Relaxed point defects in Ru3SeS5 (P21)

Each is one defect in a periodic cell, named by the atoms that it adds and removes. Nearby atoms may have rearranged, and its site needn't be the most stable one. Unless it was free, the lattice is the bulk crystal's, which may come from another functional.

Ru in place of one Se atom (Ru49S80Se15, charge +2), loosely relaxed in r2SCAN:
144
Lattice="0 -11.3836 0 11.3822 -5.6918 0.011 -0.0132 0 17.0759" pbc="T T T"
Se 7.871 -14.868 0.78
S 6.337 -12.012 0.779
Se 2.173 -9.186 0.801
Se 7.87 -9.173 0.785
S 0.659 -6.342 0.786
S 6.336 -6.32 0.773
Se 2.177 -3.485 0.775
S 0.646 -0.628 0.771
Ru 5.649 -14.159 1.447
Ru 11.337 -14.155 1.51
Ru 2.8 -11.41 1.487
Ru 8.493 -11.401 1.501
Ru 5.65 -8.467 1.455
Ru 11.337 -8.467 1.457
Ru 2.8 -5.72 1.483
Ru 8.488 -5.71 1.496
Se 5.024 -10.709 2.135
Se 10.712 -10.703 2.133
S 3.491 -7.86 2.141
Se 5.024 -5.015 2.132
S 3.485 -2.171 2.143
Se 10.705 -16.406 2.154
S 9.17 -13.549 2.167
S 9.172 -7.859 2.152
S 6.322 -13.586 3.676
S 2.195 -10.763 3.7
S 7.886 -10.757 3.705
S 0.635 -7.893 3.69
S 6.325 -7.892 3.68
S 2.196 -5.065 3.695
S 7.883 -5.065 3.704
S 0.633 -2.202 3.672
Ru 8.527 -14.237 4.324
Ru 2.836 -8.547 4.31
Ru 8.53 -8.545 4.32
Ru 0.012 -5.707 4.348
Ru 2.84 -2.855 4.308
Ru 5.701 -11.399 4.358
Ru 5.7 -5.706 4.358
Ru 0.009 -0.018 4.357
S 10.734 -14.873 4.965
S 3.483 -12.033 4.953
S 9.172 -12.031 4.961
S 5.048 -9.179 4.951
S 10.739 -9.177 4.956
S 3.482 -6.341 4.952
S 9.171 -6.34 4.962
S 5.047 -3.486 4.951
S 7.891 -14.878 6.512
S 6.33 -12.034 6.526
S 2.201 -9.186 6.503
S 7.891 -9.185 6.509
S 0.638 -6.343 6.523
S 6.329 -6.343 6.526
S 2.202 -3.492 6.499
S 0.639 -0.654 6.523
Ru 2.841 -11.396 7.133
Ru 8.533 -11.395 7.141
Ru -0.004 -8.548 7.131
Ru 5.686 -8.545 7.132
Ru 2.841 -5.702 7.132
Ru 8.532 -5.706 7.142
Ru -0.001 -2.855 7.13
Ru 5.689 -2.852 7.132
S 10.74 -16.455 7.764
S 9.17 -13.604 7.76
S 5.051 -10.759 7.758
S 10.741 -10.759 7.766
S 3.48 -7.91 7.751
S 9.172 -7.913 7.76
S 5.052 -5.066 7.757
S 3.481 -2.22 7.751
S 6.323 -13.6 9.313
S 2.204 -10.76 9.313
S 7.894 -10.755 9.321
S 0.633 -7.91 9.315
S 6.324 -7.909 9.314
S 2.205 -5.063 9.313
S 7.893 -5.065 9.322
S 0.635 -2.222 9.31
Ru 8.527 -14.241 9.948
Ru 5.686 -11.387 9.949
Ru 2.833 -8.549 9.94
Ru 8.525 -8.547 9.946
Ru -0.005 -5.702 9.947
Ru 5.683 -5.697 9.946
Ru 2.839 -2.854 9.939
Ru -0.008 -0.01 9.945
S 10.717 -14.891 10.537
S 3.479 -12.029 10.563
S 9.166 -12.028 10.571
S 5.04 -9.186 10.552
S 10.728 -9.186 10.557
S 3.482 -6.334 10.558
S 9.164 -6.339 10.574
S 5.042 -3.492 10.552
S 7.892 -14.876 12.119
S 6.321 -12.017 12.126
S 2.205 -9.188 12.107
S 7.88 -9.176 12.124
S 0.653 -6.317 12.128
S 6.319 -6.327 12.128
S 2.199 -3.478 12.113
S 0.632 -0.639 12.117
Ru 5.66 -8.548 12.73
Ru 11.359 -8.549 12.734
Ru 5.682 -2.853 12.724
Ru 2.842 -11.386 12.757
Ru 8.536 -11.382 12.767
Ru 0.019 -8.522 12.791
Ru 2.845 -5.689 12.755
Ru 8.531 -5.692 12.767
S 10.734 -16.449 13.405
S 9.168 -13.573 13.386
S 5.055 -10.737 13.406
S 10.739 -10.742 13.391
S 3.466 -7.889 13.364
S 9.171 -7.908 13.387
S 5.063 -5.04 13.4
S 3.495 -2.218 13.378
S 2.192 -10.737 14.906
S 7.891 -10.696 14.937
S 2.204 -5.031 14.911
S 7.884 -5.013 14.939
Se 6.352 -13.548 14.956
Ru 0.56 -7.959 15.015
Se 6.34 -7.862 14.952
Se 0.659 -2.185 14.95
Ru 2.747 -8.537 15.534
Ru 8.581 -14.237 15.568
Ru 0.036 -11.311 15.61
Ru 5.721 -11.316 15.635
Ru 8.569 -8.559 15.589
Ru 0.048 -5.743 15.575
Ru 5.712 -5.628 15.63
Ru 2.882 -2.872 15.582
Se 3.503 -12.025 16.312
Se 9.166 -12.017 16.317
S 5.049 -9.17 16.339
S 10.709 -9.152 16.335
Se 3.494 -6.329 16.306
Se 9.182 -6.328 16.315
S 5.035 -3.478 16.32
S 10.719 -14.872 16.399

Ru in place of one Se atom (Ru49S80Se15, charge +4), loosely relaxed in r2SCAN:
144
Lattice="0 -11.3836 0 11.3822 -5.6918 0.011 -0.0132 0 17.0759" pbc="T T T"
Ru 1.663 -9.699 0.239
S 0.654 -6.318 0.735
Se 7.868 -14.871 0.778
S 6.326 -12.015 0.771
Se 7.864 -9.176 0.782
S 6.325 -6.325 0.769
Se 2.177 -3.503 0.779
S 0.595 -0.697 0.821
Ru 5.645 -14.163 1.449
Ru 2.744 -11.333 1.448
Ru 0.036 -8.506 1.402
Ru 8.474 -11.408 1.498
Ru 5.569 -8.465 1.464
Ru 11.326 -8.5 1.46
Ru 2.805 -5.805 1.514
Ru 8.48 -5.718 1.507
Se 5.002 -10.716 2.147
Se 10.7 -10.735 2.144
Se 5.036 -5.011 2.14
S 3.487 -2.209 2.15
Se 10.667 -16.421 2.183
S 9.141 -13.554 2.166
S 9.155 -7.877 2.162
S 3.55 -7.798 2.237
S 6.315 -13.593 3.688
S 2.169 -10.753 3.709
S 7.881 -10.764 3.712
S 0.632 -7.884 3.669
S 6.329 -7.897 3.702
S 2.189 -5.08 3.716
S 7.876 -5.07 3.718
S 0.621 -2.224 3.69
Ru 8.53 -14.242 4.326
Ru 8.524 -8.551 4.325
Ru 2.85 -8.537 4.256
Ru 0.006 -5.713 4.347
Ru 2.835 -2.859 4.314
Ru 5.685 -11.401 4.358
Ru 5.7 -5.704 4.368
Ru -0.003 -0.014 4.357
S 10.733 -14.873 4.964
S 3.48 -12.038 4.956
S 9.164 -12.032 4.969
S 5.054 -9.183 4.96
S 10.732 -9.185 4.97
S 3.483 -6.323 4.981
S 9.163 -6.346 4.976
S 5.048 -3.486 4.961
S 7.89 -14.878 6.52
S 6.326 -12.033 6.531
S 2.198 -9.188 6.516
S 7.892 -9.187 6.521
S 0.634 -6.342 6.529
S 6.329 -6.339 6.538
S 2.197 -3.495 6.513
S 0.633 -0.655 6.534
Ru 2.838 -11.398 7.126
Ru 8.531 -11.397 7.143
Ru -0.002 -8.546 7.122
Ru 5.683 -8.544 7.134
Ru 11.375 -8.548 7.143
Ru 2.841 -5.707 7.138
Ru 8.532 -5.707 7.147
Ru 5.686 -2.852 7.134
S 10.739 -16.451 7.769
S 9.17 -13.603 7.765
S 5.049 -10.759 7.759
S 10.736 -10.759 7.768
S 3.483 -7.909 7.755
S 9.169 -7.913 7.769
S 5.051 -5.065 7.766
S 3.48 -2.223 7.756
S 6.326 -13.605 9.32
S 2.202 -10.757 9.318
S 7.894 -10.756 9.328
S 0.632 -7.909 9.313
S 6.327 -7.911 9.321
S 2.201 -5.064 9.325
S 7.896 -5.064 9.332
S 0.632 -2.22 9.319
Ru 8.531 -14.24 9.948
Ru 5.682 -11.391 9.944
Ru 2.839 -8.548 9.933
Ru 2.838 -2.857 9.94
Ru -0.008 -0.005 9.947
Ru 11.371 -11.388 9.954
Ru 8.53 -8.548 9.952
Ru 5.686 -5.696 9.95
S 5.045 -9.187 10.547
S 10.728 -14.877 10.552
S 3.48 -12.033 10.551
S 9.165 -12.027 10.576
S 10.731 -9.185 10.565
S 3.477 -6.333 10.562
S 9.167 -6.337 10.579
S 5.041 -3.496 10.551
S 7.888 -14.873 12.122
S 6.324 -12.024 12.12
S 2.197 -9.179 12.107
S 7.89 -9.182 12.124
S 0.628 -6.318 12.113
S 6.327 -6.328 12.129
S 2.196 -3.49 12.119
S 0.632 -0.641 12.121
Ru 11.366 -14.234 12.73
Ru 2.842 -11.397 12.745
Ru 5.675 -8.552 12.724
Ru 11.364 -8.538 12.741
Ru 5.674 -2.86 12.723
Ru 8.528 -11.386 12.771
Ru 2.84 -5.699 12.762
Ru 8.54 -5.691 12.78
S 3.494 -7.899 13.329
S 10.756 -16.419 13.403
S 9.168 -13.595 13.375
S 5.067 -10.745 13.385
S 10.737 -10.73 13.401
S 9.181 -7.903 13.387
S 5.06 -5.051 13.398
S 3.494 -2.231 13.365
Se 6.348 -13.558 14.939
S 2.249 -10.759 14.863
S 7.888 -10.699 14.932
Se 6.349 -7.865 14.946
Se 0.647 -7.823 14.9
S 2.201 -5.032 14.93
S 7.89 -5.014 14.934
Se 0.67 -2.173 14.962
Ru 8.563 -14.251 15.583
Ru 5.72 -11.325 15.635
Ru 8.576 -8.554 15.592
Ru 0.03 -5.619 15.62
Ru 5.725 -5.639 15.638
Ru 2.89 -2.89 15.593
Ru 0.113 -11.24 15.726
Ru 2.845 -8.622 15.658
S 10.669 -14.812 16.284
Se 3.536 -12.07 16.278
Se 9.169 -12.009 16.304
S 5.038 -9.199 16.326
S 10.713 -9.167 16.323
Se 3.51 -6.358 16.306
Se 9.185 -6.32 16.321
S 5.041 -3.492 16.314

Ru in place of one Se atom (Ru49S80Se15, charge -2), loosely relaxed in r2SCAN:
144
Lattice="0 -11.3836 0 11.3822 -5.6918 0.011 -0.0132 0 17.0759" pbc="T T T"
S 0.656 -6.334 0.745
Se 7.872 -14.868 0.762
S 6.344 -12.018 0.765
Se 2.172 -9.185 0.775
Se 7.876 -9.178 0.772
S 6.345 -6.322 0.763
Se 2.169 -3.492 0.763
S 0.65 -0.624 0.753
Ru 5.656 -14.16 1.45
Ru 11.349 -14.145 1.492
Ru 2.793 -11.406 1.495
Ru 8.487 -11.404 1.501
Ru 5.665 -8.464 1.454
Ru 11.345 -8.453 1.461
Ru 2.793 -5.713 1.495
Ru 8.491 -5.705 1.492
Se 10.709 -16.383 2.137
Se 5.017 -10.7 2.129
Se 10.712 -10.696 2.131
S 3.495 -7.858 2.142
S 9.183 -7.848 2.148
Se 5.014 -5.01 2.128
S 3.489 -2.167 2.14
S 9.184 -13.546 2.151
S 6.332 -13.578 3.663
S 2.188 -10.752 3.687
S 7.878 -10.748 3.691
S 0.641 -7.886 3.668
S 6.333 -7.885 3.666
S 2.184 -5.06 3.687
S 7.877 -5.058 3.687
S 0.64 -2.193 3.66
Ru 8.528 -14.238 4.314
Ru 2.84 -8.546 4.317
Ru 8.53 -8.543 4.316
Ru 2.837 -2.856 4.312
Ru 0.009 -0.017 4.349
Ru 5.699 -11.399 4.354
Ru 0.009 -5.707 4.354
Ru 5.699 -5.707 4.354
S 10.732 -14.876 4.964
S 3.486 -12.039 4.958
S 9.178 -12.038 4.965
S 5.041 -9.187 4.959
S 10.731 -9.185 4.962
S 3.487 -6.347 4.961
S 9.178 -6.345 4.962
S 5.038 -3.495 4.955
S 7.883 -14.882 6.496
S 6.332 -12.04 6.517
S 2.194 -9.19 6.494
S 7.885 -9.19 6.5
S 0.641 -6.349 6.512
S 6.332 -6.348 6.517
S 2.193 -3.501 6.496
S 0.642 -0.658 6.511
Ru 2.84 -11.396 7.136
Ru 8.529 -11.396 7.141
Ru -0.001 -8.548 7.123
Ru 5.687 -8.546 7.136
Ru 2.838 -5.706 7.138
Ru 8.529 -5.706 7.138
Ru -0.004 -2.856 7.129
Ru 5.685 -2.853 7.134
S 10.735 -16.449 7.765
S 9.175 -13.6 7.762
S 5.044 -10.755 7.768
S 10.734 -10.757 7.775
S 3.484 -7.909 7.766
S 9.175 -7.908 7.768
S 5.042 -5.063 7.767
S 3.483 -2.217 7.764
S 6.325 -13.601 9.316
S 2.195 -10.756 9.314
S 7.886 -10.754 9.322
S 0.633 -7.913 9.301
S 6.326 -7.908 9.318
S 2.193 -5.067 9.319
S 7.883 -5.063 9.317
S 0.635 -2.221 9.311
Ru 8.525 -14.246 9.933
Ru 2.838 -8.553 9.943
Ru 8.527 -8.55 9.948
Ru 5.676 -5.699 9.949
Ru 11.37 -5.705 9.94
Ru 2.835 -2.862 9.943
Ru 5.676 -11.393 9.95
Ru 11.368 -11.396 9.954
S 10.716 -14.895 10.538
S 3.477 -12.038 10.582
S 9.169 -12.041 10.587
S 5.03 -9.195 10.57
S 10.721 -9.201 10.574
S 3.474 -6.345 10.587
S 9.169 -6.344 10.585
S 5.027 -3.503 10.566
S 7.881 -14.883 12.118
S 6.32 -12.031 12.132
S 2.184 -9.197 12.124
S 7.878 -9.191 12.127
S 0.623 -6.35 12.14
S 6.317 -6.338 12.13
S 2.188 -3.506 12.123
S 0.627 -0.649 12.116
Ru 11.336 -14.262 12.732
Ru 5.666 -8.553 12.731
Ru 11.359 -8.559 12.731
Ru 5.665 -2.862 12.728
Ru 2.84 -11.397 12.766
Ru 8.53 -11.394 12.769
Ru 2.829 -5.716 12.773
Ru 8.526 -5.704 12.769
S 10.728 -16.427 13.413
S 9.197 -13.59 13.398
S 5.047 -10.734 13.42
S 10.734 -10.743 13.423
S 3.473 -7.918 13.4
S 9.187 -7.906 13.396
S 5.041 -5.046 13.417
S 3.49 -2.219 13.392
S 2.191 -10.685 14.922
S 7.897 -10.694 14.946
S 2.184 -5.028 14.937
S 7.885 -5.002 14.941
Se 0.663 -2.155 14.943
Se 6.349 -13.545 14.953
Ru 0.63 -7.899 14.956
Se 6.364 -7.853 14.955
Ru 8.56 -14.238 15.579
Ru 0.046 -11.306 15.611
Ru 5.727 -11.31 15.636
Ru 2.872 -8.567 15.6
Ru 8.584 -8.544 15.59
Ru 0.021 -5.643 15.64
Ru 5.718 -5.619 15.632
Ru 2.878 -2.869 15.583
S 10.761 -14.803 16.311
Se 3.5 -12.026 16.304
Se 9.195 -12.029 16.322
S 5.052 -9.174 16.334
S 10.716 -9.152 16.337
Se 3.496 -6.343 16.312
Se 9.206 -6.319 16.308
S 5.017 -3.485 16.319

Ru in place of one Se atom (Ru49S80Se15, charge +3, atomic moments summing to 0.9 μB), loosely relaxed in r2SCAN:
144
Lattice="0 -11.3836 0 11.3822 -5.6918 0.011 -0.0132 0 17.0759" pbc="T T T"
Ru 1.785 -9.571 0.381
S 0.642 -6.295 0.748
Se 7.869 -14.889 0.773
S 6.343 -12.038 0.765
Se 7.856 -9.181 0.79
S 6.333 -6.347 0.765
Se 2.181 -3.497 0.773
S 0.629 -0.638 0.809
Ru 5.648 -14.181 1.442
Ru 5.608 -8.504 1.419
Ru 2.762 -5.754 1.447
Ru 8.489 -11.418 1.501
Ru 2.805 -11.314 1.503
Ru 0.038 -8.458 1.476
Ru 11.341 -8.472 1.466
Ru 8.486 -5.721 1.508
S 3.266 -8.069 1.938
Se 10.7 -10.707 2.145
Se 4.998 -5.066 2.121
S 3.491 -2.203 2.142
Se 10.682 -16.411 2.192
S 9.134 -13.564 2.164
Se 5.057 -10.728 2.154
S 9.164 -7.875 2.164
S 6.309 -13.605 3.684
S 2.17 -10.763 3.737
S 7.887 -10.77 3.714
S 0.612 -7.881 3.718
S 6.282 -7.917 3.667
S 2.186 -5.086 3.683
S 7.863 -5.083 3.714
S 0.621 -2.214 3.687
Ru 8.522 -14.254 4.324
Ru 2.787 -8.588 4.282
Ru 8.519 -8.556 4.325
Ru 5.681 -5.725 4.347
Ru 2.832 -2.858 4.31
Ru 5.696 -11.412 4.365
Ru -0.002 -5.71 4.354
Ru 11.375 -5.714 4.378
S 5.023 -9.188 4.948
S 3.462 -6.364 4.926
S 10.715 -14.882 4.983
S 3.483 -12.049 4.965
S 9.163 -12.039 4.972
S 10.723 -9.182 4.968
S 9.153 -6.354 4.975
S 5.041 -3.503 4.953
S 7.88 -14.883 6.517
S 6.323 -12.043 6.538
S 2.197 -9.182 6.498
S 7.881 -9.191 6.515
S 0.63 -6.344 6.53
S 6.317 -6.349 6.524
S 2.194 -3.505 6.503
S 0.633 -0.657 6.539
Ru 11.368 -14.239 7.143
Ru 2.838 -11.401 7.135
Ru 8.527 -11.399 7.144
Ru 5.679 -8.548 7.131
Ru 11.372 -8.549 7.141
Ru 2.832 -5.711 7.126
Ru 8.524 -5.71 7.145
Ru 5.682 -2.861 7.133
S 10.734 -16.454 7.775
S 9.165 -13.604 7.766
S 5.045 -10.761 7.761
S 10.734 -10.759 7.77
S 3.475 -7.915 7.751
S 9.165 -7.915 7.768
S 5.044 -5.075 7.757
S 3.477 -2.225 7.755
S 6.324 -13.605 9.319
S 2.201 -10.755 9.32
S 7.893 -10.756 9.328
S 0.633 -7.908 9.315
S 6.323 -7.912 9.316
S 2.202 -5.066 9.314
S 7.892 -5.066 9.33
S 0.632 -2.219 9.318
Ru 8.53 -14.241 9.95
Ru 2.836 -8.548 9.939
Ru 5.683 -5.698 9.948
Ru 2.837 -2.856 9.941
Ru 5.682 -11.389 9.951
Ru 11.372 -11.387 9.955
Ru 8.529 -8.548 9.952
Ru -0.009 -0.003 9.951
S 5.041 -9.186 10.55
S 10.73 -14.874 10.56
S 3.478 -12.03 10.566
S 9.166 -12.027 10.577
S 10.731 -9.182 10.566
S 3.476 -6.335 10.561
S 9.168 -6.336 10.58
S 5.042 -3.495 10.551
S 7.894 -14.87 12.127
S 6.328 -12.021 12.125
S 2.197 -9.179 12.115
S 7.889 -9.177 12.124
S 0.631 -6.314 12.116
S 6.33 -6.324 12.127
S 2.199 -3.481 12.119
S 0.638 -0.631 12.13
Ru -0.01 -8.537 12.725
Ru 5.674 -8.547 12.728
Ru 11.364 -8.533 12.74
Ru 5.68 -2.856 12.724
Ru 2.85 -11.385 12.763
Ru 8.534 -11.38 12.77
Ru 2.839 -5.69 12.76
Ru 8.544 -5.69 12.778
S 3.493 -7.894 13.335
S 10.762 -16.415 13.411
S 9.181 -13.59 13.384
S 5.07 -10.74 13.397
S 10.742 -10.722 13.405
S 9.184 -7.898 13.394
S 5.065 -5.044 13.398
S 3.501 -2.218 13.373
Se 6.369 -13.558 14.941
S 2.242 -10.722 14.921
S 7.898 -10.698 14.935
Se 6.364 -7.858 14.944
Se 0.663 -7.815 14.921
S 2.197 -5.005 14.921
S 7.907 -5.013 14.939
Se 0.676 -2.162 14.962
Ru 8.585 -14.251 15.591
Ru 5.733 -11.323 15.632
Ru 8.586 -8.556 15.596
Ru 0.029 -5.609 15.621
Ru 5.735 -5.627 15.63
Ru 2.898 -2.868 15.59
Ru 0.094 -11.262 15.7
Ru 2.896 -8.558 15.664
S 10.728 -14.825 16.314
Se 3.545 -12.046 16.293
Se 9.184 -12.011 16.303
S 5.062 -9.188 16.323
S 10.724 -9.154 16.329
Se 3.523 -6.3 16.287
Se 9.197 -6.324 16.325
S 5.048 -3.483 16.311

Ru in place of one Se atom (Ru49S80Se15, charge +1, atomic moments summing to 1 μB), loosely relaxed in r2SCAN:
144
Lattice="0 -11.3836 0 11.3822 -5.6918 0.011 -0.0132 0 17.0759" pbc="T T T"
Se 7.864 -14.869 0.781
S 6.336 -12.012 0.775
Se 2.177 -9.184 0.785
Se 7.872 -9.172 0.784
S 0.658 -6.339 0.775
S 6.334 -6.32 0.77
Se 2.176 -3.484 0.773
S 0.645 -0.623 0.766
Ru 5.647 -14.158 1.451
Ru 11.346 -14.158 1.505
Ru 2.797 -11.407 1.49
Ru 8.49 -11.402 1.499
Ru 5.653 -8.466 1.457
Ru 11.34 -8.463 1.458
Ru 2.797 -5.716 1.486
Ru 8.485 -5.711 1.497
Se 10.705 -16.402 2.147
Se 5.022 -10.708 2.132
Se 10.713 -10.703 2.13
S 3.489 -7.859 2.138
Se 5.021 -5.015 2.129
S 3.482 -2.169 2.142
S 9.174 -13.549 2.158
S 9.174 -7.857 2.15
S 6.324 -13.585 3.675
S 2.194 -10.759 3.698
S 7.886 -10.756 3.702
S 0.636 -7.892 3.684
S 6.326 -7.892 3.679
S 2.194 -5.064 3.695
S 7.882 -5.064 3.703
S 0.634 -2.201 3.671
Ru 8.529 -14.237 4.318
Ru 2.84 -8.546 4.312
Ru 8.531 -8.545 4.319
Ru 0.01 -5.707 4.349
Ru 2.839 -2.854 4.312
Ru 5.701 -11.399 4.356
Ru 5.699 -5.706 4.356
Ru 0.009 -0.018 4.354
S 10.736 -14.872 4.964
S 3.482 -12.031 4.953
S 9.172 -12.031 4.961
S 5.049 -9.179 4.952
S 10.738 -9.178 4.955
S 3.481 -6.339 4.953
S 9.172 -6.34 4.96
S 5.047 -3.486 4.951
S 7.892 -14.877 6.507
S 6.33 -12.034 6.524
S 2.201 -9.186 6.501
S 7.893 -9.186 6.508
S 0.637 -6.341 6.521
S 6.329 -6.341 6.525
S 2.2 -3.494 6.501
S 0.638 -0.652 6.52
Ru 2.841 -11.397 7.135
Ru 8.532 -11.396 7.142
Ru -0.002 -8.546 7.128
Ru 5.69 -8.544 7.134
Ru 2.839 -5.705 7.135
Ru 8.533 -5.704 7.141
Ru -0.002 -2.853 7.128
Ru 5.69 -2.852 7.133
S 10.741 -16.452 7.764
S 9.171 -13.604 7.759
S 5.05 -10.758 7.759
S 10.741 -10.758 7.769
S 3.481 -7.912 7.752
S 9.172 -7.912 7.762
S 5.05 -5.066 7.758
S 3.482 -2.221 7.753
S 6.325 -13.602 9.316
S 2.203 -10.76 9.314
S 7.894 -10.757 9.323
S 0.633 -7.913 9.315
S 6.325 -7.911 9.318
S 2.203 -5.066 9.318
S 7.893 -5.066 9.322
S 0.634 -2.224 9.311
Ru 8.528 -14.242 9.944
Ru 5.683 -11.389 9.948
Ru 2.836 -8.55 9.938
Ru 8.528 -8.55 9.947
Ru -0.007 -5.706 9.946
Ru 5.683 -5.697 9.947
Ru 2.838 -2.856 9.939
Ru -0.008 -0.012 9.94
S 10.721 -14.889 10.54
S 3.478 -12.032 10.566
S 9.167 -12.031 10.576
S 5.04 -9.188 10.555
S 10.729 -9.192 10.562
S 3.48 -6.336 10.565
S 9.165 -6.34 10.576
S 5.04 -3.495 10.555
S 7.891 -14.875 12.121
S 6.32 -12.02 12.128
S 2.205 -9.193 12.107
S 7.885 -9.183 12.127
S 0.644 -6.324 12.139
S 6.319 -6.329 12.13
S 2.197 -3.483 12.117
S 0.629 -0.644 12.116
Ru 5.666 -8.551 12.73
Ru 11.359 -8.552 12.734
Ru 5.676 -2.855 12.722
Ru 2.84 -11.392 12.755
Ru 8.535 -11.391 12.769
Ru 0.017 -8.551 12.775
Ru 2.843 -5.691 12.76
Ru 8.531 -5.694 12.767
S 10.738 -16.445 13.407
S 9.178 -13.587 13.395
S 10.742 -10.75 13.399
S 5.051 -10.738 13.406
S 3.473 -7.893 13.367
S 9.175 -7.909 13.389
S 5.058 -5.043 13.402
S 3.492 -2.219 13.38
S 2.192 -10.723 14.909
S 7.89 -10.698 14.941
S 2.205 -5.027 14.921
S 7.878 -5.011 14.941
Se 0.658 -2.177 14.95
Se 6.344 -13.546 14.952
Ru 0.572 -7.951 15.016
Se 6.343 -7.859 14.954
Ru 2.804 -8.551 15.535
Ru 8.556 -14.242 15.579
Ru 0.039 -11.306 15.601
Ru 5.716 -11.313 15.634
Ru 8.571 -8.556 15.59
Ru 0.047 -5.704 15.599
Ru 5.709 -5.625 15.63
Ru 2.879 -2.867 15.583
Se 3.498 -12.022 16.309
Se 9.169 -12.019 16.315
S 5.056 -9.168 16.336
S 10.71 -9.149 16.335
Se 3.487 -6.334 16.302
Se 9.185 -6.321 16.312
S 5.028 -3.478 16.318
S 10.697 -14.842 16.386

Ru in place of one S atom (Ru49S79Se16, charge +2), loosely relaxed in r2SCAN:
144
Lattice="0 -11.3836 0 11.3822 -5.6918 0.011 -0.0132 0 17.0759" pbc="T T T"
Se 7.869 -14.874 0.78
S 6.335 -12.018 0.773
Se 2.177 -9.182 0.777
Se 7.87 -9.182 0.783
S 0.644 -6.326 0.767
S 6.335 -6.323 0.779
Se 2.176 -3.49 0.776
S 0.643 -0.636 0.768
Ru 5.649 -14.162 1.45
Ru 11.34 -14.163 1.453
Ru 2.793 -11.41 1.495
Ru 8.483 -11.409 1.497
Ru 5.649 -8.471 1.452
Ru 11.339 -8.473 1.457
Ru 2.793 -5.717 1.496
Ru 8.484 -5.718 1.5
Se 10.71 -16.403 2.132
S 9.172 -13.556 2.144
Se 5.018 -10.711 2.128
Se 10.708 -10.712 2.132
S 3.482 -7.863 2.142
S 9.172 -7.864 2.148
Se 5.017 -5.018 2.129
S 3.48 -2.173 2.141
S 6.32 -13.59 3.672
S 2.189 -10.762 3.695
S 7.881 -10.762 3.699
S 0.628 -7.898 3.664
S 6.324 -7.894 3.674
S 2.188 -5.069 3.694
S 7.882 -5.07 3.698
S 0.629 -2.206 3.667
Ru 8.527 -14.243 4.316
Ru 2.837 -8.55 4.318
Ru 8.526 -8.552 4.319
Ru 0.005 -5.71 4.35
Ru 2.837 -2.859 4.314
Ru 5.696 -11.401 4.365
Ru 5.697 -5.707 4.359
Ru 0.005 -0.018 4.35
S 10.733 -14.876 4.948
S 5.041 -9.184 4.943
S 3.476 -6.34 4.949
S 5.042 -3.49 4.945
S 3.475 -12.037 4.95
S 9.167 -12.036 4.953
S 10.736 -9.182 4.951
S 9.168 -6.345 4.955
S 7.888 -14.886 6.498
S 6.332 -12.049 6.523
S 2.184 -9.191 6.5
S 7.888 -9.195 6.502
S 0.631 -6.344 6.512
S 6.33 -6.346 6.516
S 2.198 -3.496 6.499
S 0.631 -0.655 6.514
Ru 11.367 -14.24 7.13
Ru 2.833 -11.399 7.142
Ru 8.525 -11.405 7.14
Ru 5.671 -8.567 7.123
Ru 2.835 -5.706 7.14
Ru 8.53 -5.712 7.142
Ru -0.002 -2.856 7.124
Ru 5.69 -2.862 7.129
S 5.027 -10.767 7.744
S 3.462 -7.908 7.733
S 10.738 -16.455 7.763
S 9.163 -13.613 7.752
S 10.74 -10.762 7.759
S 9.185 -7.915 7.756
S 5.045 -5.066 7.758
S 3.479 -2.229 7.753
S 6.342 -13.646 9.301
S 2.189 -10.776 9.311
S 7.919 -10.769 9.317
S 0.582 -7.902 9.294
S 6.412 -7.824 9.269
S 2.196 -5.071 9.316
S 7.906 -5.061 9.32
S 0.636 -2.224 9.309
Ru 8.535 -14.249 9.948
Ru 2.844 -2.862 9.944
Ru -0.005 -0.007 9.946
Ru 11.368 -11.39 9.953
Ru 5.663 -11.342 9.976
Ru 2.893 -8.584 9.962
Ru 8.572 -8.559 9.955
Ru 5.676 -5.666 9.955
Ru 5.105 -9.134 10.469
S 10.735 -14.882 10.566
S 3.461 -12.035 10.597
S 9.165 -12.041 10.583
S 10.747 -9.196 10.569
S 3.481 -6.319 10.591
S 9.181 -6.342 10.588
S 5.04 -3.486 10.563
S 7.898 -14.878 12.134
S 6.335 -12.037 12.147
S 2.2 -9.205 12.138
S 7.919 -9.205 12.13
S 0.628 -6.332 12.131
S 6.335 -6.3 12.148
S 2.196 -3.493 12.13
S 0.622 -0.646 12.135
Ru 11.367 -14.243 12.729
Ru 5.646 -8.572 12.65
Ru 11.36 -8.554 12.737
Ru 5.675 -2.859 12.726
Ru 2.84 -11.396 12.771
Ru 8.532 -11.397 12.769
Ru 2.848 -5.705 12.769
Ru 8.538 -5.705 12.776
S 10.747 -16.433 13.421
S 9.187 -13.609 13.395
S 5.035 -10.753 13.411
S 10.748 -10.743 13.423
S 3.481 -7.903 13.399
S 9.185 -7.909 13.405
S 5.052 -5.048 13.425
S 3.49 -2.23 13.396
S 2.198 -5.022 14.948
Se 6.359 -13.557 14.964
S 2.194 -10.715 14.954
S 7.892 -10.712 14.952
Se 0.664 -7.866 14.955
Se 6.365 -7.852 14.983
S 7.894 -5.019 14.953
Se 0.665 -2.176 14.958
Ru 8.583 -14.259 15.592
Ru 0.026 -11.32 15.63
Ru 5.715 -11.312 15.629
Ru 2.893 -8.566 15.584
Ru 8.582 -8.565 15.592
Ru 0.025 -5.628 15.628
Ru 5.717 -5.621 15.637
Ru 2.89 -2.878 15.586
S 10.725 -14.867 16.324
Se 3.497 -12.032 16.312
Se 9.189 -12.031 16.316
S 5.033 -9.172 16.319
S 10.725 -9.176 16.327
Se 3.497 -6.335 16.314
Se 9.19 -6.338 16.319
S 5.032 -3.478 16.322
